Relaxed point defects in ZnSe2Li2 (Pmm2)

Each is one defect in a periodic cell, named by the atoms that it adds and removes. Nearby atoms may have rearranged, and its site needn't be the most stable one. Unless it was free, the lattice is the bulk crystal's, which may come from another functional.

Zn in place of one Se atom (Li80Se79Zn41, charge +2), relaxed in r2SCAN+rVV10:
200
Lattice="8.2057 -8.2175 0 -8.2057 -8.2175 0 0 0 -28.8563" pbc="T T T"
Se 4.101 -6.178 -28.85
Se 0.023 -14.39 -28.833
Se -0.018 -10.268 -28.847
Se 4.122 -10.269 -28.846
Se -4.164 -10.249 -28.809
Se -4.125 -6.174 -28.832
Se 0.003 -6.178 -28.85
Se 0.063 -2.03 -28.807
Zn -3.88 -8.142 -27.458
Zn 7.971 -8.139 -27.465
Zn -4.012 -12.407 -27.443
Zn 0.008 -12.304 -27.441
Zn 4.095 -12.304 -27.441
Zn 0.051 -8.232 -27.443
Zn 4.051 -8.232 -27.443
Zn -0.09 -4.189 -27.443
Zn -6.155 -9.511 -27.111
Se 2.051 -3.868 -26.097
Se 2.052 -12.417 -26.036
Se -2.033 -12.322 -26.026
Se -1.993 -8.223 -25.979
Se 2.051 -8.159 -26
Se 6.095 -8.223 -25.978
Se -2.069 -4.104 -26.027
Li 2.052 -10.295 -24.71
Li -6.154 -6.291 -24.697
Li -2.017 -6.133 -24.651
Li 6.12 -6.133 -24.65
Li 2.051 -6.045 -24.681
Li -1.985 -10.304 -24.636
Li 6.088 -10.305 -24.633
Li -4.062 -12.279 -24.372
Li 0.045 -12.349 -24.35
Li 4.059 -12.349 -24.35
Li -6.154 -10.202 -24.426
Li -0.041 -4.062 -24.371
Li 0.077 -8.201 -24.287
Li 4.024 -8.2 -24.286
Li -3.81 -8.256 -24.243
Li 7.912 -8.256 -24.24
Se 0.023 -14.41 -23.071
Se -4.125 -6.193 -23.071
Se 0.013 -6.113 -23.051
Se 4.09 -6.112 -23.051
Se -4.101 -10.278 -23.007
Se 0.015 -10.289 -23.038
Se 4.088 -10.289 -23.037
Se 0 -2.062 -23.007
Zn -2.014 -10.272 -21.567
Zn 2.051 -10.283 -21.574
Zn 6.117 -10.273 -21.566
Zn -6.154 -6.181 -21.58
Zn -2.04 -6.161 -21.593
Zn 6.143 -6.16 -21.593
Zn 2.051 -6.149 -21.578
Zn 2.053 -2.057 -21.515
Se -2.038 -12.332 -20.267
Se 2.052 -12.341 -20.262
Se -2.04 -8.209 -20.269
Se 2.051 -8.213 -20.271
Se 6.143 -8.209 -20.268
Se -2.064 -4.116 -20.266
Se -6.154 -8.212 -20.233
Se 2.051 -4.117 -20.23
Zn -4.084 -12.33 -18.864
Zn 0.008 -12.334 -18.866
Zn -4.084 -8.215 -18.866
Zn 0.011 -8.211 -18.871
Zn 4.091 -8.212 -18.872
Zn 8.188 -8.215 -18.865
Zn -4.11 -4.117 -18.865
Zn -0.018 -4.113 -18.865
Se 0.003 -10.27 -17.554
Se 4.1 -10.27 -17.554
Se -0.004 -14.383 -17.538
Se -4.095 -10.271 -17.549
Se -4.098 -6.167 -17.538
Se -0.002 -6.165 -17.542
Se 4.105 -6.166 -17.542
Se -0.009 -2.055 -17.549
Zn -2.043 -10.273 -16.176
Zn 2.051 -10.272 -16.18
Zn 6.146 -10.273 -16.176
Zn -6.154 -6.166 -16.174
Zn -2.049 -6.164 -16.167
Zn 2.051 -6.161 -16.175
Zn 6.152 -6.164 -16.166
Zn 2.051 -2.055 -16.184
Se -2.051 -12.325 -14.833
Se 2.05 -12.326 -14.838
Se -6.154 -8.221 -14.837
Se -2.048 -8.22 -14.834
Se 2.052 -8.218 -14.839
Se 6.153 -8.22 -14.834
Se -2.054 -4.108 -14.833
Se 2.05 -4.106 -14.836
Zn 0 -12.326 -13.477
Zn 4.098 -12.325 -13.476
Zn -4.102 -8.22 -13.478
Zn 0.004 -8.22 -13.476
Zn 4.101 -8.219 -13.477
Zn -0.001 -4.108 -13.478
Zn 4.1 -4.106 -13.477
Zn 0.002 -0.004 -13.477
Se 0.002 -14.382 -12.059
Se -4.104 -10.272 -12.055
Se 0.002 -10.273 -12.055
Se 4.1 -10.272 -12.055
Se -4.105 -6.164 -12.059
Se 0.002 -6.163 -12.059
Se 4.101 -6.163 -12.058
Se 0.001 -2.056 -12.055
Li -2.051 -10.272 -10.636
Li 2.051 -10.272 -10.631
Li -6.154 -6.163 -10.635
Li -2.051 -6.164 -10.639
Li 2.051 -6.164 -10.635
Li 6.154 -6.164 -10.639
Li -2.052 -2.055 -10.636
Li 2.051 -2.055 -10.634
Li 0.001 -12.328 -10.505
Li -4.103 -8.217 -10.506
Li 0.001 -8.217 -10.506
Li 4.102 -8.217 -10.505
Li -4.104 -4.11 -10.506
Li 0 -4.11 -10.506
Li 4.103 -4.11 -10.507
Li 0 0 -10.507
Se -2.051 -12.328 -9.051
Se -2.052 -4.11 -9.051
Se 2.052 -12.326 -9.047
Se -6.154 -8.216 -9.048
Se -2.051 -8.217 -9.05
Se 2.051 -8.218 -9.045
Se 6.154 -8.217 -9.05
Se 2.052 -4.111 -9.049
Li -2.049 -10.273 -7.576
Li 2.052 -10.273 -7.568
Li -4.102 -8.216 -7.552
Li 8.204 -8.216 -7.552
Li -6.154 -6.162 -7.571
Li -2.051 -6.163 -7.574
Li 2.052 -6.164 -7.571
Li 6.154 -6.163 -7.574
Li -0.001 -4.112 -7.553
Li 4.104 -4.112 -7.553
Li -2.053 -2.056 -7.576
Li 2.052 -2.056 -7.58
Li -0.001 -12.326 -7.549
Li -0.001 -8.219 -7.547
Li 4.104 -8.219 -7.547
Li -4.102 -4.108 -7.548
Se -0.003 -14.377 -6.021
Se -4.1 -10.275 -6.029
Se -0.002 -10.275 -6.018
Se 4.105 -10.275 -6.018
Se -4.099 -6.16 -6.021
Se -0.003 -6.165 -6.021
Se 4.106 -6.165 -6.021
Se -0.002 -2.057 -6.029
Li -4.099 -12.327 -4.567
Li -0.001 -12.326 -4.553
Li -4.099 -8.219 -4.574
Li -0.001 -8.22 -4.56
Li 4.104 -8.22 -4.559
Li 8.203 -8.219 -4.574
Li -4.101 -4.109 -4.553
Li -0.003 -4.109 -4.567
Li 2.052 -2.058 -4.564
Li 2.052 -14.373 -4.546
Li -2.054 -10.273 -4.537
Li 2.052 -10.276 -4.531
Li -2.05 -6.162 -4.531
Li 2.052 -6.174 -4.543
Li 6.154 -6.162 -4.531
Li -2.049 -2.056 -4.537
Se -2.061 -12.322 -2.976
Se 2.052 -12.332 -2.986
Se -6.154 -8.217 -3.018
Se -2.06 -8.218 -2.993
Se 2.052 -8.222 -2.998
Se 6.165 -8.219 -2.993
Se -2.041 -4.105 -2.975
Se 2.052 -4.115 -3.006
Li 0.015 -16.399 -1.617
Li -0.001 -12.303 -1.59
Li 4.104 -12.304 -1.589
Li -6.153 -10.271 -1.56
Li -4.116 -8.182 -1.615
Li -0.001 -8.232 -1.603
Li 4.105 -8.232 -1.602
Li 0.018 -4.171 -1.605
Li 4.086 -4.17 -1.605
Li -2.054 -10.258 -1.473
Li 6.158 -10.258 -1.473
Li -6.153 -6.17 -1.473
Li 2.052 -6.182 -1.461
Li 2.052 -10.271 -1.442
Li -2.059 -6.171 -1.443
Li 6.162 -6.17 -1.444

Zn in place of one Se atom (Li80Se79Zn41, charge -2), relaxed in r2SCAN+rVV10:
200
Lattice="8.2057 -8.2175 0 -8.2057 -8.2175 0 0 0 -28.8563" pbc="T T T"
Zn -4.092 -12.296 -27.476
Zn -0.017 -12.34 -27.478
Zn -4.086 -4.122 -27.478
Zn -0.012 -4.08 -27.476
Zn 0.043 -8.212 -27.446
Zn 4.059 -8.212 -27.447
Zn -8.179 -8.207 -27.31
Zn -4.131 -8.205 -27.312
Zn -6.154 -8.242 -26.163
Se 2.051 -12.479 -26.035
Se -2.053 -12.327 -26.024
Se -1.911 -8.222 -26.036
Se 2.051 -8.22 -26.014
Se 6.013 -8.222 -26.036
Se -2.051 -4.11 -26.024
Se 2.051 -3.953 -26.03
Li 2.051 -10.343 -24.768
Li 2.051 -6.095 -24.772
Li -2.014 -10.259 -24.715
Li 6.116 -10.259 -24.715
Li -2.018 -6.183 -24.723
Li 6.12 -6.184 -24.723
Li -6.155 -6.295 -24.573
Li -6.155 -10.161 -24.536
Li -4.082 -8.229 -24.498
Li 8.184 -8.23 -24.497
Li 0.001 -12.382 -24.387
Li -4.098 -12.281 -24.387
Li 0.034 -8.223 -24.37
Li 4.069 -8.224 -24.37
Li -4.105 -4.165 -24.386
Li -0.005 -4.063 -24.388
Se -0.03 -14.428 -23.017
Se 0.019 -10.305 -23.033
Se 4.084 -10.305 -23.033
Se -4.072 -10.241 -23.011
Se -4.073 -6.21 -23.016
Se 0.021 -6.143 -23.036
Se 4.082 -6.144 -23.035
Se -0.032 -2.026 -23.009
Zn -6.154 -10.252 -21.648
Zn -2.043 -10.3 -21.636
Zn 2.052 -10.301 -21.64
Zn -6.155 -6.198 -21.649
Zn -2.037 -6.168 -21.638
Zn 2.052 -6.161 -21.636
Zn 6.141 -6.169 -21.638
Zn -2.061 -2.083 -21.633
Se 2.052 -12.355 -20.272
Se -2.053 -12.341 -20.253
Se -6.153 -8.227 -20.255
Se -2.033 -8.235 -20.272
Se 2.053 -8.233 -20.278
Se 6.138 -8.234 -20.27
Se -2.051 -4.126 -20.253
Se 2.054 -4.103 -20.273
Zn 0.002 -12.355 -18.927
Zn -4.086 -8.234 -18.937
Zn 0.007 -8.239 -18.924
Zn 4.097 -8.239 -18.923
Zn -4.105 -4.139 -18.926
Zn 0.005 -4.121 -18.926
Zn 4.1 -4.121 -18.925
Zn -0.013 -0.02 -18.936
Se 0.002 -14.409 -17.542
Se -4.102 -10.283 -17.544
Se 0.005 -10.296 -17.548
Se 4.098 -10.296 -17.547
Se -4.104 -6.191 -17.541
Se 0.006 -6.18 -17.546
Se 4.099 -6.179 -17.547
Se 0.001 -2.066 -17.542
Zn -2.049 -10.3 -16.195
Zn 2.052 -10.302 -16.188
Zn -6.155 -6.193 -16.184
Zn -2.049 -6.188 -16.191
Zn 2.053 -6.19 -16.186
Zn 6.153 -6.189 -16.192
Zn -2.054 -2.083 -16.194
Zn 2.053 -2.077 -16.192
Se 2.053 -12.351 -14.814
Se -2.052 -12.347 -14.817
Se -6.154 -8.243 -14.814
Se -2.05 -8.243 -14.818
Se 2.051 -8.244 -14.815
Se 6.156 -8.243 -14.818
Se -2.05 -4.13 -14.816
Se 2.053 -4.127 -14.818
Zn 0.001 -12.351 -13.478
Zn -4.101 -8.239 -13.477
Zn 0.001 -8.24 -13.478
Zn 4.103 -8.24 -13.479
Zn -4.103 -4.134 -13.477
Zn 0.002 -4.129 -13.478
Zn 4.103 -4.129 -13.478
Zn 0 -0.023 -13.476
Se -0.001 -14.397 -12.045
Se -4.1 -10.287 -12.046
Se 0 -10.29 -12.047
Se 4.104 -10.29 -12.048
Se -4.1 -6.18 -12.045
Se 0 -6.177 -12.047
Se 4.104 -6.177 -12.047
Se -0.001 -2.071 -12.046
Li -2.05 -10.279 -10.617
Li 2.052 -10.28 -10.621
Li -6.154 -6.171 -10.62
Li -2.05 -6.169 -10.617
Li 2.052 -6.168 -10.621
Li 6.154 -6.169 -10.617
Li -2.052 -2.062 -10.617
Li 2.052 -2.06 -10.62
Li 0 -12.337 -10.489
Li -4.103 -8.227 -10.49
Li -0.001 -8.227 -10.494
Li 4.104 -8.228 -10.494
Li -4.102 -4.119 -10.489
Li 0 -4.118 -10.489
Li 4.104 -4.118 -10.49
Li 0.001 -0.01 -10.491
Se 2.052 -8.221 -9.053
Se -2.051 -12.329 -9.044
Se 2.051 -12.331 -9.046
Se -6.154 -8.22 -9.049
Se -2.052 -8.22 -9.048
Se 6.155 -8.22 -9.048
Se -2.051 -4.111 -9.043
Se 2.052 -4.109 -9.046
Li -4.104 -12.321 -7.516
Li 0.001 -12.327 -7.516
Li -6.154 -10.267 -7.536
Li -2.055 -10.269 -7.538
Li 2.051 -10.269 -7.545
Li -8.203 -8.215 -7.516
Li -4.106 -8.215 -7.517
Li 0.001 -8.215 -7.525
Li 4.102 -8.215 -7.526
Li -6.154 -6.167 -7.536
Li -2.056 -6.165 -7.538
Li 2.051 -6.165 -7.546
Li 6.158 -6.165 -7.538
Li -4.104 -4.109 -7.516
Li 0.001 -4.104 -7.516
Li -2.048 -2.052 -7.538
Se 0.006 -14.387 -6.038
Se -4.109 -10.258 -6.038
Se 0 -10.263 -6.048
Se 4.102 -10.262 -6.048
Se -4.109 -6.169 -6.038
Se 0 -6.167 -6.048
Se 4.102 -6.166 -6.048
Se 0.006 -2.042 -6.038
Li 0.004 -12.322 -4.543
Li 4.097 -12.322 -4.543
Li -6.154 -10.255 -4.473
Li -2.055 -10.256 -4.511
Li 2.051 -10.26 -4.512
Li 6.158 -10.255 -4.511
Li -8.196 -8.212 -4.483
Li -4.113 -8.212 -4.483
Li -0.004 -8.213 -4.517
Li 4.106 -8.212 -4.517
Li -6.155 -6.169 -4.472
Li -2.056 -6.168 -4.512
Li 2.051 -6.163 -4.512
Li 6.158 -6.168 -4.512
Li 0.004 -4.104 -4.543
Li 4.098 -4.103 -4.543
Se -2.051 -12.321 -3.09
Se 2.051 -12.307 -3.058
Se -2.052 -4.103 -3.09
Se 2.051 -4.117 -3.058
Se -6.155 -8.211 -2.982
Se -2.047 -8.211 -3.02
Se 2.051 -8.211 -3.033
Se 6.15 -8.211 -3.02
Li -4.091 -12.327 -1.601
Li -0.012 -12.313 -1.6
Li 4.114 -12.313 -1.601
Li -0.012 -4.11 -1.6
Li -0.001 -16.428 -1.461
Li -2.082 -14.345 -1.454
Li -2.022 -10.294 -1.456
Li 6.124 -10.294 -1.456
Li -4.103 -8.211 -1.461
Li 0.002 -8.21 -1.545
Li 4.1 -8.21 -1.546
Li -2.021 -6.128 -1.455
Li 2.051 -14.346 -1.363
Li 2.051 -10.28 -1.45
Li 2.051 -6.142 -1.447
Li 2.051 -2.077 -1.365
Se -0.07 -14.293 -0.078
Se -4.035 -10.347 -0.08
Se -4.033 -6.075 -0.079
Se -0.069 -2.13 -0.079
Se 0.027 -10.266 -0.024
Se 4.074 -10.266 -0.024
Se 0.027 -6.157 -0.02
Se 4.074 -6.156 -0.021

Zn in place of one Se atom (Li80Se79Zn41, charge +1, atomic moments summing to 0.5 μB), relaxed in r2SCAN+rVV10:
200
Lattice="8.2057 -8.2175 0 -8.2057 -8.2175 0 0 0 -28.8563" pbc="T T T"
Se -4.129 -10.24 -28.852
Se 0.028 -2.021 -28.851
Se -0.004 -14.398 -28.813
Se -4.098 -6.181 -28.813
Se 0.022 -6.144 -28.846
Se 4.082 -6.144 -28.847
Zn -4.036 -12.317 -27.467
Zn 0 -12.301 -27.452
Zn 4.103 -12.301 -27.452
Zn 0.076 -8.213 -27.454
Zn 4.025 -8.213 -27.455
Zn -0.066 -4.1 -27.467
Zn -3.918 -8.175 -27.342
Zn 8.017 -8.172 -27.342
Zn -6.157 -9.171 -26.73
Se 2.051 -3.767 -26.081
Se 2.052 -12.413 -26.05
Se -2.039 -12.317 -26.033
Se -1.903 -8.229 -25.993
Se 6.004 -8.229 -25.992
Se 2.05 -8.148 -25.999
Se -2.063 -4.099 -26.033
Li -6.154 -6.447 -24.987
Li -1.95 -10.297 -24.657
Li 2.052 -10.293 -24.74
Li 6.053 -10.296 -24.656
Li -2.006 -6.15 -24.694
Li 6.109 -6.151 -24.692
Li 2.052 -6.003 -24.741
Li 0.066 -12.377 -24.36
Li 4.037 -12.377 -24.36
Li -4.048 -12.26 -24.387
Li -3.88 -8.308 -24.426
Li 7.983 -8.308 -24.426
Li -0.055 -4.042 -24.387
Li 0.077 -8.199 -24.292
Li 4.025 -8.199 -24.291
Li 2.052 -2.057 -24.302
Se 0.029 -14.474 -23.134
Se -4.131 -6.256 -23.134
Se 0.017 -6.102 -23.057
Se 4.086 -6.102 -23.056
Se -4.084 -10.26 -22.991
Se 0.024 -10.304 -23.036
Se 4.079 -10.304 -23.035
Se -0.019 -2.043 -22.992
Zn -2.029 -14.394 -21.657
Zn -6.154 -6.195 -21.667
Zn -2.074 -6.177 -21.658
Zn -2.008 -10.275 -21.577
Zn 2.051 -10.297 -21.584
Zn 6.111 -10.276 -21.577
Zn 2.052 -6.145 -21.605
Zn -6.155 -10.265 -21.508
Se -2.031 -12.352 -20.283
Se 2.051 -12.37 -20.287
Se -2.038 -8.207 -20.273
Se 2.052 -8.215 -20.281
Se 6.141 -8.208 -20.273
Se -2.072 -4.135 -20.282
Se -6.154 -8.197 -20.239
Se 2.05 -4.118 -20.232
Zn -4.078 -12.335 -18.889
Zn 0.01 -12.348 -18.895
Zn -4.083 -8.216 -18.885
Zn 0.012 -8.212 -18.894
Zn 4.091 -8.212 -18.894
Zn 8.187 -8.217 -18.885
Zn -4.113 -4.13 -18.895
Zn -0.026 -4.117 -18.888
Se -4.089 -10.275 -17.555
Se 0.003 -10.279 -17.566
Se 4.1 -10.279 -17.566
Se -0.015 -2.058 -17.554
Se -0.006 -14.39 -17.538
Se -4.096 -6.171 -17.537
Se -0.005 -6.168 -17.544
Se 4.107 -6.168 -17.544
Zn -2.038 -10.278 -16.185
Zn 2.051 -10.279 -16.191
Zn 6.141 -10.278 -16.185
Zn -6.154 -6.175 -16.182
Zn -2.05 -6.169 -16.175
Zn 2.051 -6.161 -16.184
Zn 6.152 -6.168 -16.176
Zn 2.051 -2.064 -16.198
Se -2.05 -12.329 -14.834
Se 2.051 -12.332 -14.836
Se -6.155 -8.23 -14.839
Se -2.047 -8.225 -14.836
Se 2.051 -8.223 -14.842
Se 6.152 -8.225 -14.838
Se -2.055 -4.112 -14.834
Se 2.051 -4.108 -14.834
Zn -4.102 -12.325 -13.477
Zn 0.001 -12.33 -13.477
Zn -4.101 -8.228 -13.479
Zn 0.005 -8.224 -13.477
Zn 4.1 -8.223 -13.478
Zn -4.107 -4.112 -13.476
Zn -0.002 -4.109 -13.478
Zn -0.001 -0.011 -13.478
Se 0.001 -14.386 -12.059
Se -4.103 -10.276 -12.052
Se 0.003 -10.277 -12.054
Se 4.1 -10.276 -12.054
Se -4.104 -6.17 -12.059
Se 0.002 -6.166 -12.058
Se 4.101 -6.166 -12.058
Se 0 -2.059 -12.052
Li -2.05 -10.275 -10.627
Li 2.052 -10.276 -10.624
Li -6.154 -6.167 -10.628
Li -2.051 -6.166 -10.631
Li 2.052 -6.165 -10.628
Li 6.154 -6.166 -10.631
Li -2.053 -2.057 -10.627
Li 2.052 -2.057 -10.625
Li 0.001 -12.332 -10.498
Li -4.103 -8.22 -10.497
Li 0.001 -8.219 -10.499
Li 4.102 -8.219 -10.498
Li -4.104 -4.114 -10.499
Li 0 -4.113 -10.498
Li 4.103 -4.113 -10.499
Li 0 -0.002 -10.498
Se -2.05 -12.33 -9.048
Se 2.052 -12.33 -9.045
Se -6.154 -8.219 -9.045
Se -2.05 -8.22 -9.047
Se 2.052 -8.221 -9.045
Se 6.154 -8.22 -9.047
Se -2.052 -4.112 -9.048
Se 2.052 -4.111 -9.046
Li -2.05 -10.275 -7.558
Li 2.052 -10.276 -7.555
Li -6.154 -6.166 -7.554
Li -2.052 -6.166 -7.558
Li 2.052 -6.166 -7.558
Li 6.155 -6.166 -7.558
Li -2.053 -2.058 -7.558
Li 2.052 -2.056 -7.558
Li 0 -12.33 -7.533
Li -4.101 -8.219 -7.534
Li 0 -8.221 -7.533
Li 4.103 -8.221 -7.534
Li -4.102 -4.112 -7.532
Li -0.001 -4.111 -7.536
Li 4.104 -4.111 -7.535
Li -0.001 -0.001 -7.534
Se -0.002 -14.381 -6.02
Se -4.099 -10.272 -6.023
Se 0 -10.276 -6.018
Se 4.104 -10.276 -6.018
Se -4.101 -6.164 -6.02
Se -0.002 -6.164 -6.023
Se 4.105 -6.165 -6.023
Se -0.003 -2.055 -6.023
Li -4.098 -12.326 -4.547
Li 0 -12.33 -4.535
Li -6.154 -10.267 -4.531
Li -2.05 -10.271 -4.513
Li 2.052 -10.279 -4.514
Li -4.099 -8.217 -4.541
Li 0 -8.218 -4.543
Li 4.104 -8.219 -4.543
Li 8.203 -8.217 -4.541
Li -6.154 -6.164 -4.519
Li -2.05 -6.161 -4.513
Li 2.052 -6.165 -4.528
Li 6.153 -6.161 -4.513
Li -4.101 -4.113 -4.534
Li -0.004 -4.109 -4.547
Li -2.052 -2.054 -4.513
Se -2.053 -12.324 -2.986
Se 2.052 -12.34 -2.987
Se -6.154 -8.211 -3.003
Se -2.051 -8.21 -2.994
Se 2.052 -8.214 -3.003
Se 6.155 -8.211 -2.994
Se -2.049 -4.107 -2.986
Se 2.052 -4.104 -3.014
Li 0.002 -16.409 -1.574
Li 0 -12.328 -1.568
Li -4.103 -8.192 -1.574
Li 0.004 -8.211 -1.58
Li 4.1 -8.211 -1.581
Li -4.102 -4.111 -1.568
Li 0.012 -4.116 -1.588
Li 4.091 -4.117 -1.588
Li -6.154 -10.265 -1.499
Li 2.052 -10.275 -1.457
Li 2.052 -6.153 -1.463
Li -2.049 -10.257 -1.449
Li 6.153 -10.256 -1.448
Li -6.154 -6.174 -1.414
Li -2.045 -6.162 -1.42
Li 6.149 -6.162 -1.421
Se 0.005 -10.263 -0.005
Se 4.098 -10.263 -0.006

Zn in place of one Se atom (Li80Se79Zn41, charge -1, atomic moments summing to 0.4 μB), relaxed in r2SCAN+rVV10:
200
Lattice="8.2057 -8.2175 0 -8.2057 -8.2175 0 0 0 -28.8563" pbc="T T T"
Zn -4.094 -12.293 -27.473
Zn -0.014 -12.343 -27.475
Zn 0.068 -8.212 -27.464
Zn 4.033 -8.211 -27.464
Zn -4.09 -4.126 -27.475
Zn -0.01 -4.076 -27.473
Zn -4.025 -8.212 -27.283
Zn 8.128 -8.212 -27.283
Zn -6.154 -8.246 -26.302
Se 2.051 -12.486 -26.036
Se -2.053 -12.326 -26.028
Se -1.872 -8.222 -26.021
Se 2.05 -8.218 -26.011
Se 5.975 -8.222 -26.021
Se -2.052 -4.108 -26.028
Se 2.051 -3.939 -26.032
Li 2.051 -10.349 -24.771
Li 2.051 -6.086 -24.775
Li -2.003 -10.268 -24.709
Li 6.105 -10.267 -24.709
Li -2.007 -6.174 -24.719
Li 6.109 -6.174 -24.718
Li -6.154 -6.306 -24.594
Li -6.154 -10.156 -24.546
Li -4.045 -8.232 -24.516
Li 8.148 -8.233 -24.516
Li 0.003 -12.384 -24.385
Li -4.099 -12.278 -24.385
Li -4.106 -4.166 -24.386
Li -0.004 -4.061 -24.385
Li 0.052 -8.222 -24.347
Li 4.05 -8.223 -24.347
Se -0.022 -14.437 -23.03
Se 0.018 -10.312 -23.027
Se 4.086 -10.312 -23.027
Se -4.077 -10.237 -23.016
Se -4.08 -6.219 -23.03
Se 0.018 -6.137 -23.03
Se 4.086 -6.137 -23.029
Se -0.026 -2.02 -23.015
Zn -6.154 -10.264 -21.632
Zn -2.039 -10.295 -21.628
Zn 2.052 -10.304 -21.625
Zn -6.154 -6.198 -21.646
Zn -2.041 -6.179 -21.638
Zn 2.052 -6.162 -21.627
Zn 6.146 -6.181 -21.638
Zn -2.064 -2.078 -21.628
Se 2.053 -12.361 -20.259
Se -2.049 -12.347 -20.255
Se -2.036 -8.234 -20.259
Se 2.052 -8.234 -20.265
Se 6.141 -8.234 -20.258
Se -2.052 -4.129 -20.254
Se 2.053 -4.105 -20.257
Se -6.153 -8.229 -20.245
Zn 0.002 -12.356 -18.911
Zn -4.092 -8.236 -18.911
Zn 0.007 -8.238 -18.904
Zn 4.097 -8.239 -18.904
Zn -4.103 -4.14 -18.909
Zn 0 -4.125 -18.909
Zn 4.104 -4.124 -18.908
Zn -0.008 -0.02 -18.911
Se 0 -14.404 -17.535
Se -4.099 -10.288 -17.538
Se 0.004 -10.298 -17.541
Se 4.1 -10.298 -17.542
Se -4.1 -6.187 -17.534
Se 0.003 -6.179 -17.538
Se 4.101 -6.18 -17.538
Se -0.001 -2.073 -17.537
Zn -2.048 -10.297 -16.189
Zn 2.052 -10.301 -16.186
Zn -6.153 -6.193 -16.187
Zn -2.049 -6.187 -16.187
Zn 2.052 -6.186 -16.186
Zn 6.153 -6.188 -16.187
Zn -2.054 -2.08 -16.189
Zn 2.053 -2.076 -16.189
Se 2.052 -12.352 -14.823
Se -2.05 -12.347 -14.823
Se -6.153 -8.241 -14.82
Se -2.049 -8.24 -14.822
Se 2.052 -8.24 -14.822
Se 6.153 -8.241 -14.822
Se -2.049 -4.13 -14.822
Se 2.052 -4.127 -14.824
Zn 0.001 -12.347 -13.474
Zn -4.1 -8.236 -13.473
Zn 0.002 -8.236 -13.473
Zn 4.102 -8.237 -13.473
Zn -4.101 -4.129 -13.474
Zn 0.001 -4.126 -13.474
Zn 4.104 -4.125 -13.474
Zn -0.001 -0.019 -13.473
Se -0.001 -14.395 -12.049
Se -4.101 -10.285 -12.049
Se 0 -10.288 -12.05
Se 4.103 -10.287 -12.05
Se -4.101 -6.178 -12.049
Se 0 -6.176 -12.05
Se 4.103 -6.177 -12.05
Se -0.001 -2.069 -12.048
Li -2.05 -10.278 -10.617
Li 2.052 -10.279 -10.62
Li -6.154 -6.17 -10.619
Li -2.05 -6.169 -10.617
Li 2.052 -6.168 -10.62
Li 6.154 -6.169 -10.617
Li -2.052 -2.061 -10.617
Li 2.052 -2.059 -10.619
Li 0 -12.335 -10.491
Li -4.103 -8.226 -10.492
Li -0.001 -8.226 -10.496
Li 4.104 -8.226 -10.495
Li -4.102 -4.118 -10.492
Li 0 -4.118 -10.491
Li 4.103 -4.117 -10.492
Li 0 -0.009 -10.493
Se -2.052 -12.329 -9.052
Se 2.052 -12.33 -9.053
Se -6.154 -8.22 -9.056
Se -2.052 -8.22 -9.055
Se 2.051 -8.22 -9.059
Se 6.155 -8.22 -9.055
Se -2.052 -4.112 -9.052
Se 2.052 -4.11 -9.053
Li 2.051 -10.27 -7.552
Li 2.051 -6.164 -7.552
Li -4.104 -12.321 -7.523
Li 0.001 -12.326 -7.523
Li -6.155 -10.268 -7.545
Li -2.054 -10.27 -7.546
Li -8.204 -8.215 -7.523
Li -4.105 -8.215 -7.524
Li 0.001 -8.215 -7.529
Li 4.102 -8.215 -7.53
Li -6.155 -6.166 -7.545
Li -2.054 -6.165 -7.546
Li 6.156 -6.165 -7.547
Li -4.104 -4.109 -7.523
Li 0.001 -4.104 -7.523
Li -2.049 -2.052 -7.547
Se 0.004 -14.384 -6.041
Se -4.108 -10.261 -6.041
Se 0 -10.265 -6.048
Se 4.102 -10.265 -6.048
Se -4.108 -6.167 -6.041
Se 0 -6.163 -6.048
Se 4.102 -6.163 -6.048
Se 0.004 -2.044 -6.041
Li -4.107 -12.32 -4.544
Li 0.003 -12.323 -4.543
Li 4.099 -12.323 -4.544
Li -6.155 -10.255 -4.487
Li -2.054 -10.259 -4.515
Li 2.051 -10.266 -4.514
Li 6.156 -10.259 -4.515
Li -8.199 -8.212 -4.502
Li -4.111 -8.212 -4.502
Li -0.003 -8.213 -4.528
Li 4.104 -8.212 -4.528
Li -6.155 -6.168 -4.487
Li -2.054 -6.165 -4.515
Li 2.051 -6.158 -4.514
Li 6.156 -6.164 -4.515
Li 0.003 -4.102 -4.544
Se -2.052 -12.321 -3.067
Se -2.052 -4.103 -3.067
Se 2.051 -12.32 -3.042
Se -6.155 -8.211 -2.991
Se -2.048 -8.211 -3.021
Se 2.051 -8.211 -3.03
Se 6.149 -8.211 -3.021
Se 2.051 -4.104 -3.043
Li -4.094 -12.31 -1.59
Li -0.01 -12.331 -1.589
Li 0.002 -8.209 -1.557
Li 4.099 -8.209 -1.558
Li -4.094 -4.114 -1.589
Li -0.01 -4.093 -1.59
Li -0.005 -16.428 -1.495
Li -2.026 -10.284 -1.457
Li 2.051 -10.282 -1.46
Li 6.128 -10.284 -1.458
Li -4.099 -8.21 -1.494
Li -2.026 -6.138 -1.455
Li 2.051 -6.139 -1.458
Li 6.128 -6.138 -1.455
Li 2.051 -14.363 -1.377
Li 2.051 -2.06 -1.381
Se -0.063 -14.337 -0.05
Se -4.042 -10.306 -0.054
Se -0.063 -2.088 -0.054
Se 0.026 -10.273 -0.024
Se 4.075 -10.273 -0.023
Se -4.041 -6.12 -0.049
Se 0.027 -6.149 -0.021
Se 4.075 -6.149 -0.021
